Relaxed surfaces of PbC4O4 (I4/mcm)

Miller indices refer to the conventional cell with roughly a = 6.1 Å, c = 12.2 Å. A slab's termination, or an adsorbate's site, needn't be the most stable one. Unless it was free, the lattice is the bulk crystal's, which may come from another functional.

A (100) slab (32 C, 32 O and 8 Pb atoms), relaxed in r2SCAN+rVV10:
72
Lattice="6.0793 0 0 0 12.1159 0 0 0 25.8124" pbc="T T F"
O 1.714 1.612 7.316
O 4.365 4.446 7.316
O 4.365 7.67 7.316
O 1.714 10.504 7.316
C 2.431 0.745 7.824
C 3.648 5.312 7.824
C 3.648 6.803 7.824
C 2.431 11.37 7.824
Pb 0 3.029 8.488
Pb 0 9.087 8.488
C 3.551 0.723 8.779
C 2.528 5.335 8.779
C 2.528 6.781 8.779
C 3.551 11.393 8.779
O 4.186 1.62 9.428
O 1.893 4.438 9.428
O 1.893 7.677 9.428
O 4.186 10.496 9.428
O 1.11 1.636 10.286
O 4.969 4.422 10.286
O 4.969 7.694 10.286
O 1.11 10.479 10.286
C 0.49 0.73 10.903
C 5.59 5.328 10.903
C 5.59 6.788 10.903
C 0.49 11.386 10.903
Pb 3.04 3.029 11.326
Pb 3.04 9.087 11.326
C 5.529 0.734 11.924
C 0.55 5.324 11.924
C 0.55 6.792 11.924
C 5.529 11.382 11.924
O 4.909 1.638 12.531
O 1.17 4.42 12.531
O 1.17 7.696 12.531
O 4.909 10.478 12.531
O 1.869 1.638 13.282
O 4.21 4.42 13.282
O 4.21 7.696 13.282
O 1.869 10.478 13.282
C 2.489 0.734 13.889
C 3.59 5.324 13.889
C 3.59 6.792 13.889
C 2.489 11.382 13.889
Pb 0 3.029 14.486
Pb 0 9.087 14.486
C 3.529 0.73 14.909
C 2.55 5.328 14.909
C 2.55 6.788 14.909
C 3.529 11.386 14.909
O 4.15 1.636 15.526
O 1.93 4.422 15.526
O 1.93 7.694 15.526
O 4.15 10.479 15.526
O 1.147 1.62 16.385
O 4.933 4.438 16.385
O 4.933 7.677 16.385
O 1.147 10.496 16.385
C 0.512 0.723 17.034
C 5.568 5.335 17.034
C 5.568 6.781 17.034
C 0.512 11.393 17.034
Pb 3.04 3.029 17.324
Pb 3.04 9.087 17.324
C 5.471 0.745 17.988
C 0.608 5.312 17.988
C 0.608 6.803 17.988
C 5.471 11.37 17.988
O 4.754 1.612 18.497
O 1.326 4.446 18.497
O 1.326 7.67 18.497
O 4.754 10.504 18.497

A (310) slab (48 C, 48 O and 12 Pb atoms), relaxed in r2SCAN+rVV10:
108
Lattice="11.3619 0 0 -4.902 10.2501 0 0 0 26.908" pbc="T T F"
O 7.766 0.302 7.105
O 9.096 3.307 7.244
Pb 8.341 5.463 7.813
C 8.428 0.931 7.892
O 1.227 4.28 7.93
C 9.1 2.285 7.962
C 1.033 5.464 8.25
O 3.119 6.833 8.253
C 1.906 6.652 8.418
C -0.069 6.223 8.805
C 0.753 7.4 9
O 7.462 7.5 9.032
O 2.148 0.259 9.089
O -1.268 5.923 9.173
C 8.94 0.707 9.278
C 9.646 1.953 9.266
O 0.554 8.507 9.534
O 7.723 4.311 9.714
Pb 1.487 2.58 9.753
Pb 4.75 7.813 9.769
C -3.166 8.155 9.817
C -2.614 9.522 9.822
O 6.165 1.489 9.92
O -0.941 2.572 10.092
C 6.57 3.947 10.115
O 3.838 10.043 10.145
C 5.878 2.655 10.201
C 4.728 3.354 10.834
C 5.474 4.621 10.77
O 0.96 4.694 11.114
O 2.807 7.408 11.125
C -2.556 7.894 11.107
C -1.92 9.205 11.09
O 5.287 5.796 11.188
O 3.61 3.004 11.267
Pb 1.508 9.747 11.372
Pb -1.613 4.618 11.55
O 1.237 1.188 11.844
C 1.788 5.228 11.9
C 2.619 6.433 11.901
O -2.625 6.937 11.934
O 5.999 8.64 11.862
O -1.116 9.808 11.854
C 0.096 0.817 12.24
C 5.802 9.823 12.252
C 9.573 0.258 12.888
C 10.352 1.507 12.868
O 5.705 1.634 12.935
O 7.557 4.309 12.923
O -1.193 2.697 13.234
C 2.33 4.856 13.202
C 3.166 6.06 13.198
O 3.543 10.156 13.268
Pb 3.202 1.494 13.442
Pb 6.51 6.706 13.466
O 1.268 8.295 13.64
C 6.546 2.14 13.71
C 7.383 3.344 13.706
O -0.456 5.503 13.674
O 2.155 3.891 13.985
O 4.007 6.566 13.973
C -0.639 6.693 14.04
C 0.139 7.942 14.02
C -1.745 7.383 14.668
C -0.991 8.627 14.656
O 0.976 1.263 14.974
C 7.094 1.767 15.007
C 7.925 2.972 15.008
O -1.188 9.81 15.045
O -2.886 7.012 15.064
O 5.927 8.642 15.054
Pb -0.036 3.582 15.357
Pb 3.303 8.703 15.536
O 6.103 5.196 15.641
O 4.426 2.404 15.72
C 0.907 0.307 15.801
O 6.906 0.792 15.783
O 8.752 3.506 15.794
C 6.731 9.245 15.818
C 4.238 3.579 16.138
C 4.984 4.846 16.074
C 3.834 5.545 16.707
C 3.143 4.253 16.793
O -0.708 5.628 16.816
O 0.972 8.407 16.763
O 3.548 6.711 16.988
C 1.517 0.045 17.091
Pb 4.963 0.387 17.139
C -3.937 8.929 17.086
O 1.99 3.889 17.193
Pb 8.226 5.62 17.155
O 4.257 9.943 17.374
C 0.067 6.247 17.642
C 0.773 7.493 17.63
O -0.381 2.277 17.735
O -3.797 7.941 17.819
O 2.25 0.7 17.876
C 8.96 0.8 17.908
C 9.782 1.977 18.103
C 7.807 1.548 18.49
O 6.594 1.367 18.654
C 8.68 2.736 18.658
C 0.612 5.915 18.946
O 8.486 3.92 18.978
C 1.284 7.269 19.016
Pb 1.372 2.737 19.095
O 0.617 4.893 19.664
O 1.947 7.898 19.803

A (112) slab (24 C, 24 O and 6 Pb atoms), relaxed in r2SCAN+rVV10:
54
Lattice="7.4282 0 0 0 8.5974 0 0 0 25.9413" pbc="T T F"
O 3.392 2.149 7.242
C 3.567 2.149 8.434
O 2.351 4.825 8.865
O 2.351 8.071 8.865
O 5.996 2.149 9.241
C 3.148 5.705 9.213
C 3.148 7.192 9.213
C 4.739 2.149 9.376
Pb 0.033 0.102 9.534
Pb 0.033 4.197 9.534
C 2.706 2.149 9.656
O 1.441 2.149 9.849
C 4.434 5.727 9.921
C 4.434 7.17 9.921
O 5.185 4.851 10.447
O 5.185 8.045 10.447
C 3.856 2.149 10.515
O 0.721 6.448 10.732
O 4.053 2.149 11.786
O 7.405 0.537 11.914
O 7.405 3.762 11.914
C 0.998 6.448 11.957
C 0.661 1.422 12.488
C 0.661 2.877 12.488
O 3.459 6.448 12.545
C 2.223 6.448 12.766
Pb 4.923 0.039 12.971
Pb 4.923 4.26 12.971
C 0.195 6.448 13.175
O 6.387 6.448 13.396
C 1.756 1.422 13.453
C 1.756 2.877 13.453
O 2.441 0.537 14.027
O 2.441 3.762 14.027
C 1.42 6.448 13.984
O 5.793 2.149 14.155
O 1.697 6.448 15.209
C 5.99 2.149 15.426
O 4.661 4.851 15.494
O 4.661 8.045 15.494
C 5.412 5.727 16.02
C 5.412 7.17 16.02
O 0.977 2.149 16.092
C 7.14 2.149 16.286
Pb 2.385 0.102 16.407
Pb 2.385 4.197 16.407
C 5.107 2.149 16.565
O 3.85 2.149 16.7
C 6.698 5.705 16.728
C 6.698 7.192 16.728
O 0.067 4.825 17.076
O 0.067 8.071 17.076
C 6.279 2.149 17.508
O 6.454 2.149 18.699
